Relaxed structures from a DFT study of a C vacancy near the interface of SiO2 on 4H-SiC(11-20)

They can include metastable forms and reference structures, such as a clean host or a free molecule. Learned potentials proposed many of the starting structures, and made any amorphous part.

A periodic cell (C80H4O57Si106), relaxed in r2SCAN:
247
Lattice="10.6618 0 0 0 10.0772 0 0.455 0.5969 26.1351" pbc="T T T"
C 8.115 2.114 0.51
Si 2.814 0.164 0.622
C 2.831 2.083 0.585
Si 6.36 7.625 0.648
C 6.431 9.521 0.592
Si 8.133 0.211 0.695
Si 4.585 5.191 0.713
C 4.57 7.081 0.655
C 10.069 7.219 0.721
C 1.1 9.511 0.747
Si 1.029 2.631 0.761
Si 6.341 2.724 0.752
C 0.945 4.528 0.772
C 6.349 4.596 0.803
Si 9.935 5.35 0.773
Si 1.195 7.666 0.87
Si 5.462 0.143 2.143
Si 9.034 2.722 2.125
Si 0.138 0.163 2.213
C 5.475 2.031 2.239
Si 3.711 2.664 2.178
C 3.7 4.546 2.232
C 7.288 7.101 2.204
Si 3.735 7.706 2.243
Si 9.065 7.763 2.217
C 3.689 9.611 2.188
C 9.027 9.65 2.212
C 0.132 2.047 2.253
C 9.042 4.612 2.257
Si 1.926 5.155 2.28
Si 7.264 5.217 2.293
C 1.998 7.025 2.357
Si 2.817 0.153 3.739
Si 8.144 0.18 3.744
C 2.81 2.045 3.731
C 8.15 2.073 3.708
Si 6.397 7.717 3.749
C 6.374 9.601 3.704
Si 1.029 2.665 3.787
Si 6.368 2.668 3.762
C 1.033 4.547 3.811
C 6.366 4.558 3.798
Si 4.595 5.185 3.774
Si 9.927 5.198 3.796
C 4.629 7.085 3.765
C 9.933 7.1 3.768
Si 1.053 7.704 3.812
C 1.043 9.594 3.752
Si 0.151 0.146 5.299
Si 5.482 0.144 5.262
C 0.149 2.037 5.32
C 5.483 2.037 5.287
Si 3.704 2.661 5.282
Si 9.037 2.671 5.282
C 3.706 4.551 5.311
C 9.038 4.558 5.322
Si 1.931 5.18 5.334
Si 7.261 5.186 5.321
C 1.939 7.076 5.338
C 7.272 7.082 5.292
Si 3.717 7.701 5.299
Si 9.042 7.712 5.303
C 3.706 9.59 5.279
C 9.032 9.603 5.284
C 2.818 2.031 6.824
C 8.15 2.038 6.827
Si 6.372 2.658 6.821
C 4.602 7.07 6.832
C 9.932 7.077 6.842
Si 6.377 7.697 6.826
C 1.039 9.587 6.84
C 6.372 9.584 6.803
Si 2.817 10.214 6.824
Si 8.148 10.22 6.825
Si 1.042 2.657 6.861
C 1.043 4.545 6.869
C 6.373 4.547 6.851
Si 4.597 5.174 6.85
Si 9.93 5.181 6.855
Si 1.046 7.698 6.862
C 5.489 2.025 8.343
Si 5.482 10.207 8.342
C 0.157 2.03 8.41
Si 3.705 2.645 8.367
Si 9.049 2.655 8.377
C 3.707 4.533 8.392
C 9.043 4.543 8.388
Si 1.931 5.169 8.409
Si 7.267 5.175 8.382
C 1.933 7.066 8.397
C 7.269 7.066 8.361
Si 3.711 7.685 8.368
Si 9.042 7.693 8.377
C 3.702 9.576 8.361
C 9.035 9.581 8.365
Si 0.148 10.213 8.383
C 2.801 2.01 9.902
C 8.18 2.022 9.922
Si 6.4 2.648 9.862
C 6.384 4.534 9.917
Si 4.602 5.152 9.933
Si 9.927 5.164 9.929
C 4.606 7.044 9.89
C 9.93 7.061 9.919
Si 1.041 7.686 9.933
Si 6.381 7.676 9.894
C 1.022 9.579 9.928
C 6.371 9.564 9.871
Si 2.802 10.193 9.902
Si 8.147 10.204 9.902
Si 1.037 2.649 9.971
C 1.042 4.535 9.955
C 5.492 2.014 11.321
Si 3.737 2.616 11.403
C 7.284 7.049 11.432
Si 3.711 7.653 11.416
C 3.694 9.533 11.42
Si 5.458 10.198 11.38
Si 9.027 2.642 11.503
C 3.706 4.501 11.482
C 9.043 4.526 11.471
Si 1.942 5.156 11.497
Si 7.256 5.152 11.469
C 1.933 7.054 11.468
Si 9.055 7.69 11.458
C 9.014 9.585 11.451
Si 10.798 10.217 11.48
C 0.202 2.039 11.593
Si 6.193 2.64 12.925
C 4.636 6.981 12.895
Si 6.372 7.68 12.932
C 6.297 9.562 12.918
C 3.096 1.902 13.011
C 7.998 1.997 13.027
C 6.342 4.516 13.026
Si 9.956 5.169 12.989
C 9.954 7.06 13.007
Si 1.068 7.703 13.019
C 1 9.584 13.006
Si 2.79 10.135 12.966
Si 8.062 10.177 12.98
C 1.112 4.569 13.088
Si 4.566 5.112 13.054
Si 1.191 2.675 13.2
C 4.74 1.888 13.967
Si 8.944 2.688 14.448
Si 3.823 7.582 14.398
C 3.648 9.382 14.441
Si 5.295 10.172 14.387
C 9.008 4.567 14.487
Si 7.243 5.244 14.52
C 7.236 7.126 14.5
Si 9.005 7.652 14.526
C 8.975 9.511 14.458
Si 10.689 10.174 14.514
C 10.726 1.996 14.623
Si 1.952 5.32 14.644
C 2.025 7.17 14.561
C 3.693 4.627 14.722
Si 3.783 2.77 15.214
H 8.485 9.892 15.362
H 2.539 2.132 15.65
O 4.774 7.246 15.736
O 6.11 9.555 15.702
O 3.026 9.448 15.779
O 6.425 4.897 15.892
O 0.915 5 15.86
Si 9.971 5.268 15.935
O 9.669 6.88 15.863
Si 6.28 7.913 15.927
O 0.527 9.428 15.879
O 8.404 2.289 15.965
O 0.278 2.358 16.045
Si 1.755 8.377 15.977
Si 4.853 4.678 16.244
O 4.723 3.062 16.531
Si 9.619 2.759 16.967
O 9.535 4.381 17.233
O 1.636 7.597 17.378
O 6.943 7.642 17.384
O 4.392 5.319 17.657
O 9.618 2.038 18.375
Si 7.16 8.223 18.899
Si 1.72 7.886 18.965
O 8.595 8.985 18.973
Si 4.525 4.56 19.083
O 3.818 3.126 19.223
O 3.272 8.256 19.192
O 5.858 9.143 19.16
O 0.604 9.009 19.328
O 6.091 4.372 19.402
O 3.852 0.589 19.556
Si 4.4 9.194 19.848
O 1.432 6.593 19.903
Si 9.295 2.155 19.953
Si 9.823 9.284 20.01
O 7.211 7.144 20.096
Si 3.307 1.942 20.174
O 1.699 2.07 20.233
O 7.747 2.506 20.188
O 3.819 5.516 20.154
O 9.678 0.718 20.541
O 10.159 3.273 20.73
Si 6.877 3.765 20.678
Si 2.444 5.833 20.924
Si 0.986 3.051 21.305
O 7.748 4.952 21.314
O 1.715 4.492 21.438
O 9.73 8.427 21.369
O 4.523 8.782 21.409
Si 7.165 6.434 21.552
O 3.737 1.958 21.734
O 5.858 3.339 21.832
O 5.641 6.486 22.106
O 2.956 6.76 22.158
Si 4.398 7.49 22.384
Si 5.009 2.267 22.66
O 8.097 7.053 22.717
O 1.023 2.335 22.769
Si 8.995 8.388 22.801
O 5.887 0.956 22.954
O 7.998 9.617 23.106
Si 7.178 0.685 23.895
O 8.073 2.042 23.915
O 4.494 7.979 23.916
O 10.142 8.294 23.946
O 10.049 3.779 24.046
O 4.53 2.888 24.058
Si 0.868 3.143 24.159
O 2.231 4.034 24.344
O 7.602 4.57 24.421
Si 8.65 3.31 24.736
Si 3.641 3.673 25.129
Si 3.994 8.374 25.383
Si 10.321 8.98 25.391
O 6.485 10.471 25.359
O 4.327 5.101 25.528
Si 7.779 5.797 25.494
O 7.464 7.42 25.452
O 0.992 9.95 25.516
O 3.893 10.01 25.487
O 9.172 10.118 25.513
O 0.774 2.449 25.625
H 6.03 2.884 25.722
O 9.389 5.65 25.674
O 2.507 7.749 25.688
H 1.928 5.523 26.038

A periodic cell (C159H8O114Si212, charge +2), relaxed in HSE06:
493
Lattice="10.6618 10.0772 0 -10.6618 10.0772 0 0.455 0.5969 26.1351" pbc="T T T"
C -2.523 12.172 0.535
C 8.109 12.187 0.534
C -6.052 7.074 0.62
C 4.497 7.094 0.633
C -4.183 9.54 0.627
C 6.403 9.517 0.613
Si -7.844 10.229 0.618
C 2.805 12.135 0.623
C -7.819 12.152 0.587
Si 4.565 5.191 0.716
Si 6.322 7.618 0.656
C -9.569 9.513 0.746
Si -2.46 10.268 0.719
Si 2.807 10.265 0.713
Si 8.115 10.276 0.724
Si 4.586 15.26 0.718
C -0.6 17.297 0.741
Si 1.042 2.621 0.772
C 0.969 4.525 0.796
C -4.289 4.641 0.814
C -0.674 7.192 0.795
Si -4.299 7.676 0.781
Si 1.01 12.697 0.755
Si -4.317 12.792 0.773
Si 6.348 12.812 0.772
C 0.928 14.589 0.771
C -4.328 14.667 0.817
Si -0.742 15.431 0.788
Si -0.692 5.296 0.878
Si 1.058 7.762 0.851
Si 1.187 17.748 0.888
O 1.136 9.547 1.017
Si 0.136 0.166 2.223
Si -1.634 2.705 2.158
C 3.686 4.573 2.243
C 7.262 7.104 2.21
Si -6.923 7.714 2.248
Si 3.698 7.718 2.244
C -6.961 9.614 2.184
C 3.673 9.624 2.219
C 9.018 9.656 2.231
Si -5.191 10.244 2.177
Si 5.462 10.231 2.169
Si -6.959 12.754 2.188
Si -1.634 12.8 2.151
Si 3.705 12.75 2.212
C 3.7 14.632 2.236
Si -1.613 17.845 2.231
C 0.13 2.054 2.262
C -1.631 4.602 2.306
Si -3.399 5.228 2.349
Si 1.918 5.188 2.29
C -3.383 7.114 2.288
C 1.923 7.098 2.31
Si -1.621 7.768 2.328
C -1.593 9.648 2.257
C -5.189 12.124 2.263
C 0.142 12.106 2.261
C 5.47 12.128 2.254
C -1.628 14.689 2.269
Si 1.917 15.232 2.283
Si -3.411 15.296 2.31
Si 0.145 10.258 2.352
C 2.005 17.103 2.362
C -4.285 9.621 3.731
C 6.357 9.617 3.724
Si -7.848 10.245 3.745
C -7.857 12.139 3.735
C -2.517 12.167 3.726
C 8.137 12.158 3.726
Si 1.025 2.682 3.796
C -4.308 4.57 3.822
C 1.031 4.575 3.817
Si -0.739 5.203 3.844
Si 4.583 5.202 3.788
C -6.042 7.101 3.776
C -0.736 7.108 3.822
C 4.597 7.103 3.761
Si -4.285 7.74 3.818
Si 1.039 7.72 3.848
Si 6.376 7.73 3.76
C -9.622 9.607 3.755
C 1.042 9.61 3.82
Si -2.519 10.281 3.79
Si 2.817 10.252 3.792
Si 8.133 10.265 3.766
C 2.805 12.14 3.755
Si -4.304 12.766 3.792
Si 1.029 12.762 3.812
Si 6.359 12.756 3.795
C 1.025 14.637 3.812
C -4.308 14.653 3.814
Si -0.747 15.29 3.809
Si 4.582 15.279 3.794
C -0.74 17.19 3.775
Si 1.046 17.794 3.82
Si 0.143 0.168 5.306
C 0.137 2.062 5.32
Si -1.638 2.687 5.303
C -1.639 4.576 5.346
C 3.696 4.575 5.316
C -3.401 7.104 5.333
C 1.933 7.097 5.347
C 7.254 7.107 5.3
Si -6.961 7.726 5.314
Si 3.708 7.724 5.316
C -6.963 9.615 5.285
C -1.64 9.626 5.318
C 3.701 9.613 5.307
C 9.021 9.624 5.296
Si 5.475 10.245 5.296
Si -5.19 10.252 5.297
C -5.19 12.14 5.316
C 0.135 12.139 5.33
C 5.47 12.137 5.317
Si -6.969 12.761 5.296
Si -1.639 12.777 5.305
Si 3.695 12.765 5.311
C -1.637 14.66 5.329
C 3.693 14.653 5.318
Si -3.414 15.289 5.34
Si 1.918 15.282 5.344
C 1.926 17.176 5.342
Si -1.632 17.81 5.315
Si -3.413 5.207 5.356
Si 1.925 5.201 5.35
Si -1.634 7.735 5.354
Si 0.136 10.252 5.356
C -6.072 7.102 6.839
C 4.593 7.101 6.839
Si 6.367 7.728 6.845
C -9.635 9.617 6.842
C -4.306 9.618 6.834
C 6.36 9.616 6.831
Si -7.858 10.247 6.837
Si 8.136 10.249 6.844
C -7.86 12.14 6.828
C -2.531 12.146 6.838
C 2.8 12.141 6.837
C 8.132 12.142 6.837
C -0.744 17.185 6.847
Si 1.024 2.686 6.866
C -4.305 4.575 6.871
C 1.03 4.575 6.872
Si -0.744 5.208 6.879
Si 4.587 5.206 6.859
C -0.738 7.105 6.867
Si -4.301 7.73 6.864
Si 1.037 7.727 6.881
C 1.03 9.616 6.868
Si 2.807 10.247 6.855
Si -2.533 10.254 6.859
Si -4.307 12.768 6.861
Si 1.024 12.768 6.875
Si 6.356 12.763 6.864
C -4.302 14.655 6.864
C 1.028 14.654 6.869
Si -0.747 15.29 6.866
Si 4.583 15.286 6.863
Si 1.032 17.806 6.869
C 0.131 2.066 8.4
Si -1.644 2.689 8.389
C -1.637 4.578 8.396
C 3.696 4.575 8.387
Si -3.411 5.209 8.405
Si 1.923 5.207 8.41
C -3.405 7.104 8.385
C 1.928 7.103 8.399
C 7.256 7.105 8.375
Si -6.965 7.727 8.377
Si -1.632 7.731 8.402
Si 3.703 7.725 8.38
C -6.974 9.615 8.37
C -1.643 9.62 8.385
C 3.692 9.613 8.38
C 9.02 9.619 8.376
Si -5.2 10.249 8.382
Si 5.467 10.246 8.382
Si 0.132 10.251 8.407
C -5.199 12.143 8.39
C 0.13 12.144 8.406
C 5.463 12.14 8.392
Si -6.976 12.764 8.376
Si -1.644 12.771 8.391
Si 3.686 12.764 8.383
C -1.636 14.657 8.389
C 3.693 14.653 8.389
Si -3.41 15.288 8.399
Si 1.919 15.287 8.407
C 1.923 17.182 8.393
Si -1.632 17.808 8.387
Si 0.133 20.327 8.389
C -4.3 4.576 9.933
C 1.033 4.578 9.94
Si -0.741 5.21 9.928
Si 4.589 5.205 9.928
C -6.067 7.099 9.893
C -0.733 7.105 9.923
C 4.598 7.098 9.896
Si -4.294 7.73 9.918
Si 1.037 7.731 9.937
Si 6.371 7.729 9.914
C -9.646 9.623 9.924
C -4.314 9.619 9.913
C 1.018 9.622 9.935
C 6.351 9.618 9.914
Si -7.87 10.245 9.914
Si 2.795 10.244 9.923
Si 8.126 10.248 9.917
Si -2.538 10.25 9.923
C -7.872 12.137 9.896
C -2.54 12.144 9.921
C 2.79 12.136 9.901
C 8.122 12.143 9.92
Si -4.315 12.767 9.938
Si 6.347 12.765 9.94
C -4.298 14.655 9.93
C 1.032 14.655 9.939
Si -0.742 15.288 9.924
Si 4.587 15.283 9.928
C -0.736 17.183 9.914
Si 1.034 17.809 9.929
Si 1.016 2.69 9.95
Si 1.017 12.769 9.955
C -3.378 7.106 11.437
C 7.284 7.106 11.437
Si -6.957 7.715 11.423
Si 3.708 7.714 11.428
C -6.983 9.605 11.446
C 9.009 9.624 11.446
Si -6.992 12.759 11.43
Si 3.67 12.759 11.435
C 0.112 2.082 11.504
Si -1.658 2.693 11.461
C -1.627 4.58 11.453
C 3.698 4.564 11.456
Si -3.403 5.209 11.466
Si 1.933 5.211 11.477
C 1.934 7.105 11.457
Si -1.609 7.737 11.461
C -1.653 9.624 11.451
C 3.681 9.604 11.453
Si -5.22 10.255 11.45
Si 0.122 10.261 11.477
Si 5.444 10.253 11.454
C -5.216 12.146 11.473
C 5.446 12.145 11.476
C 0.112 12.159 11.509
Si -1.658 12.771 11.463
C 3.697 14.64 11.456
C -1.626 14.658 11.45
Si -3.402 15.287 11.464
Si 1.931 15.289 11.476
C 1.931 17.183 11.451
Si -1.609 17.814 11.455
Si 0.12 20.338 11.468
C -6.01 7.037 12.886
C 4.654 7.037 12.893
Si -4.278 7.742 12.944
C -7.929 12.114 12.902
C 2.734 12.113 12.907
C -4.284 4.572 13.013
C 1.081 4.624 13.044
Si -0.711 5.234 12.967
Si 4.599 5.16 13.001
C -0.705 7.116 12.998
Si 1.076 7.746 13.009
Si 6.386 7.742 12.95
C -4.358 9.633 12.977
C 1 9.622 13.006
C 6.306 9.632 12.982
Si -7.899 10.236 12.98
Si -2.579 10.23 12.983
Si 2.767 10.234 12.988
Si 8.084 10.229 12.98
C -2.577 12.127 12.989
C 8.085 12.126 12.988
Si -4.332 12.767 13.032
Si 6.33 12.766 13.035
C -4.282 14.649 13.013
C 1.081 14.701 13.043
Si 4.598 15.238 13
Si -0.711 15.31 12.966
C -0.707 17.192 12.993
Si 1.072 17.824 13.002
C 0.998 19.7 12.998
Si 1.016 2.726 13.056
Si 1.017 12.803 13.062
Si -1.684 2.734 14.436
Si -6.808 7.688 14.378
Si 3.861 7.686 14.39
Si -7.095 12.675 14.425
Si 3.569 12.675 14.43
Si -1.685 12.812 14.438
C -1.628 4.614 14.471
Si -3.379 5.304 14.491
C -3.402 7.164 14.488
C 2.078 7.211 14.524
C 7.262 7.164 14.496
Si -1.642 7.705 14.52
C -6.951 9.529 14.472
C 3.715 9.528 14.482
C -1.676 9.561 14.46
C 8.987 9.56 14.457
Si 0.033 10.222 14.506
Si 10.695 10.223 14.499
C -1.627 14.691 14.471
Si -3.378 15.381 14.493
C 2.074 17.288 14.517
Si -1.64 17.781 14.519
C 0.061 2.043 14.584
C 3.723 4.5 14.579
Si 1.993 5.331 14.591
Si -5.222 10.227 14.564
Si 5.446 10.226 14.574
C -5.307 12.123 14.555
C 0.06 12.119 14.59
C 5.357 12.123 14.561
C 3.723 14.579 14.579
Si 1.992 15.409 14.588
H -2.17 9.938 15.363
H 8.494 9.937 15.36
H -7.789 12.161 15.621
H 2.874 12.165 15.627
O -5.913 7.269 15.712
O 4.758 7.27 15.725
O 0.959 5.068 15.815
O -0.968 6.927 15.843
O -7.606 9.482 15.779
O -4.469 9.471 15.814
O 3.056 9.483 15.787
O 6.2 9.469 15.824
O 0.961 15.141 15.814
O -0.961 17.003 15.84
O 0.56 19.547 15.847
O -4.238 5.017 15.85
Si -0.647 5.321 15.904
Si -4.382 7.827 15.944
Si 1.783 8.414 15.949
O 0.559 9.467 15.854
O -5.19 12.771 15.851
O 5.471 12.776 15.856
O -4.237 15.09 15.851
Si -0.644 15.396 15.904
Si 1.782 18.492 15.941
O 0.34 2.443 15.968
Si 6.291 7.825 15.965
O -2.205 12.423 15.96
O 8.461 12.421 15.959
O 0.335 12.515 15.978
Si -5.677 14.357 15.978
Si 4.984 14.363 15.979
Si -0.966 2.817 16.928
Si -0.973 12.893 16.933
O -1.055 4.433 17.207
O -1.054 14.509 17.209
O 1.658 7.624 17.342
O 1.656 17.695 17.329
O 4.347 4.589 17.417
O -3.759 7.495 17.405
O 6.921 7.495 17.43
O 4.345 14.681 17.417
O -0.953 2.086 18.333
O -0.975 12.16 18.34
Si 1.699 7.79 18.939
Si -3.563 8.12 18.887
Si 7.133 8.128 18.915
Si 1.693 17.852 18.928
O -2.109 8.843 18.982
O 8.574 8.875 18.985
Si -6.128 14.337 18.975
Si 4.506 14.339 18.976
O -4.86 9.063 19.134
O 5.819 9.056 19.139
O -7.394 7.999 19.235
O 3.273 8.018 19.245
O 0.585 8.905 19.34
O -6.592 12.838 19.275
O 3.961 12.869 19.266
O 0.597 18.972 19.339
O -4.574 14.449 19.377
O 6.063 14.374 19.375
O -7.039 10.401 19.631
O 3.662 10.42 19.612
O 1.358 6.474 19.828
Si -6.307 9.01 19.847
Si 4.374 9.022 19.847
O 1.343 16.521 19.794
Si -1.342 2.115 19.892
O 3.669 5.254 19.882
Si -1.376 12.188 19.896
O 3.682 15.362 19.891
Si -0.871 9.197 19.975
Si -0.85 19.284 19.992
O -3.57 7.051 20.09
O 7.765 12.53 20.114
O -2.921 12.561 20.12
O 1.73 2.072 20.238
O 7.155 7.103 20.16
Si -7.358 11.822 20.234
Si 3.27 11.813 20.234
O 1.682 12.069 20.259
O -1.042 10.721 20.442
O 9.687 10.741 20.444
Si 6.855 13.742 20.631
Si -3.801 13.8 20.637
O -0.512 3.197 20.753
Si 2.422 5.709 20.787
O -0.532 13.251 20.766
Si 2.4 15.773 20.772
Si 0.979 3.006 21.314
O -2.976 4.861 21.316
Si 0.961 13.05 21.314
O -2.948 14.966 21.339
O -0.963 8.387 21.378
O -6.095 8.639 21.409
O 4.573 8.672 21.413
O 1.691 14.481 21.419
O -0.95 18.498 21.394
O 1.681 4.449 21.455
Si -3.616 6.319 21.519
Si -3.509 16.45 21.597
O -6.927 11.851 21.792
O 3.705 11.854 21.791
O -4.843 13.328 21.759
O 5.834 13.26 21.765
O 3.005 6.624 21.998
O 2.929 16.709 21.995
O -5.127 6.291 22.101
O 5.644 6.403 22.208
Si -6.326 7.35 22.351
Si 4.378 7.395 22.375
O -2.752 7.044 22.677
Si -1.765 8.305 22.747
Si 4.989 12.247 22.661
Si -5.661 12.298 22.658
O -2.556 17.084 22.741
O 1.033 2.301 22.787
O 1.009 12.357 22.794
Si -1.676 18.431 22.82
O -4.747 11.023 23.007
O 5.865 10.954 23.011
O -2.64 9.584 23.184
O 7.984 9.57 23.163
O -6.265 7.859 23.89
O 4.312 7.946 23.903
Si 7.162 10.714 23.937
Si -3.462 10.759 23.924
O -0.735 8.014 23.99
O -2.526 12.074 23.984
O 8.031 12.088 23.959
O 4.534 12.935 24.048
O -6.127 12.979 24.037
O -0.531 18.358 23.972
O -0.616 3.729 24.062
O -0.578 13.836 24.126
Si 0.876 3.115 24.166
Si 0.88 13.158 24.178
O 2.224 4.022 24.365
O 2.23 14.058 24.385
O -3.005 4.571 24.462
O -3.05 14.61 24.461
Si -2 3.254 24.759
Si -1.989 13.375 24.782
Si 3.644 3.663 25.124
Si 3.652 13.702 25.133
Si -6.686 8.351 25.355
Si 3.898 8.398 25.371
O -4.116 10.423 25.397
O 6.441 10.455 25.402
Si -0.354 19.053 25.408
O 4.311 5.096 25.537
O 7.416 7.401 25.469
Si -1.172 8.367 25.482
O -6.765 9.984 25.48
O 3.731 10.039 25.541
O 9.151 10.107 25.541
Si -2.897 15.864 25.511
O 0.977 20.022 25.54
O 0.778 2.446 25.644
Si -2.782 5.742 25.553
O -2.81 7.559 25.616
O 2.321 7.974 25.643
O -1.333 9.976 25.616
O 0.82 12.408 25.631
O 4.341 15.12 25.559
O -1.183 5.631 25.714
H -4.621 12.93 25.741
H 6.028 13.011 25.73
O -1.291 15.737 25.692
O 2.506 17.813 25.721
H 1.908 5.532 26.041
H 1.904 15.579 26.031
